Relaxed point defects in K3NaNi4Si4O14 (P312)

Each is one defect in a periodic cell, named by the atoms that it adds and removes. Nearby atoms may have rearranged, and its site needn't be the most stable one. Unless it was free, the lattice is the bulk crystal's, which may come from another functional.

One O vacancy (K12Na4Ni16O55Si16), relaxed in r2SCAN+U:
103
Lattice="10.0758 0 0 -5.0379 -8.7259 0 0 0 -13.0538" pbc="T T T"
O 7.552 -4.341 -13.051
O 5.031 -8.721 -13.046
K -2.522 -7.268 -13.038
K 5.037 -5.816 -13.045
K 0 -2.904 -13.045
Si -2.517 -4.358 -11.354
Si 2.523 -4.367 -11.355
Si 5.046 -0.003 -11.365
Si -5.031 -8.725 -11.347
O 0.791 -7.353 -10.982
O -1.719 -5.728 -10.973
O 3.32 -5.73 -10.959
O 0.945 -4.378 -10.957
O 5.983 -4.373 -10.953
O 3.307 -2.996 -10.962
O 0.796 -1.369 -10.959
O 5.84 -1.364 -10.963
O 3.466 -0.001 -10.971
O 8.502 -0.006 -10.952
O -4.237 -7.364 -10.946
O 8.344 -2.992 -10.95
Ni 2.52 -7.278 -9.766
Ni -0.017 -5.858 -9.773
Ni 5.055 -5.83 -9.76
Ni 0.005 -2.917 -9.762
Ni 5.038 -2.903 -9.765
Ni 2.526 -1.456 -9.758
Ni -2.433 -7.279 -9.73
Ni 7.555 -1.444 -9.747
O -3.429 -8.705 -8.57
O 1.563 -8.685 -8.552
O 4.231 -7.363 -8.56
O -3.262 -5.778 -8.562
O 1.734 -5.758 -8.568
O -0.92 -4.374 -8.577
O 4.104 -4.344 -8.563
O 1.705 -3.001 -8.566
O 6.751 -3.017 -8.563
O -0.763 -1.384 -8.554
O 4.269 -1.373 -8.562
Si -0.084 -8.603 -8.286
Si -5.017 -8.722 -8.19
Si -2.506 -4.379 -8.191
Si 2.512 -4.368 -8.196
O -0.148 -8.54 -6.574
Na 2.483 -7.257 -6.63
Na 5.04 -2.886 -6.642
O -5.004 -8.712 -6.522
K -0.017 -5.787 -6.521
K 5.031 -5.812 -6.525
O -2.499 -4.367 -6.525
O 2.507 -4.376 -6.529
Na 0.001 -2.879 -6.478
K 2.528 -1.45 -6.537
K 7.542 -1.435 -6.548
Na -2.559 -7.294 -6.251
Si -0.037 -8.679 -4.903
Si 5.029 -8.719 -4.855
Si 2.512 -4.358 -4.861
Si 7.55 -4.348 -4.859
O 5.778 -1.354 -4.582
O -1.614 -8.683 -4.466
O 3.438 -8.697 -4.501
O -4.234 -7.355 -4.468
O 0.798 -7.339 -4.49
O -1.76 -5.738 -4.471
O 3.291 -5.74 -4.481
O 0.921 -4.33 -4.489
O 5.961 -4.328 -4.496
O -1.712 -2.982 -4.491
O 3.318 -2.989 -4.492
O 0.765 -1.38 -4.481
Ni 2.51 -7.264 -3.3
Ni -0.006 -5.806 -3.288
Ni 5.027 -5.803 -3.285
Ni -0.007 -2.9 -3.28
Ni 5.03 -2.892 -3.318
Ni 2.51 -1.447 -3.29
Ni 7.543 -1.441 -3.313
Ni -2.529 -7.261 -3.248
O 4.246 -7.351 -2.09
O -0.787 -7.348 -2.08
O 1.722 -5.72 -2.095
O 6.753 -5.714 -2.079
O -0.948 -4.358 -2.089
O 4.095 -4.354 -2.095
O 1.729 -2.988 -2.087
O 6.765 -2.982 -2.107
O 4.244 -1.36 -2.11
O 9.271 -1.354 -2.093
O 1.573 -0.001 -2.079
O 6.61 -0.004 -2.114
Si -0.003 -8.724 -1.706
Si 5.03 -8.719 -1.689
Si 2.517 -4.357 -1.696
Si 7.549 -4.348 -1.695
K 2.521 -7.27 -0.007
K 0.001 -5.81 -0.007
O 2.522 -4.365 0.001
K 5.038 -2.907 -0.007
K 2.52 -1.454 0
K 7.558 -1.45 0
O 5.046 -0.014 -0.008
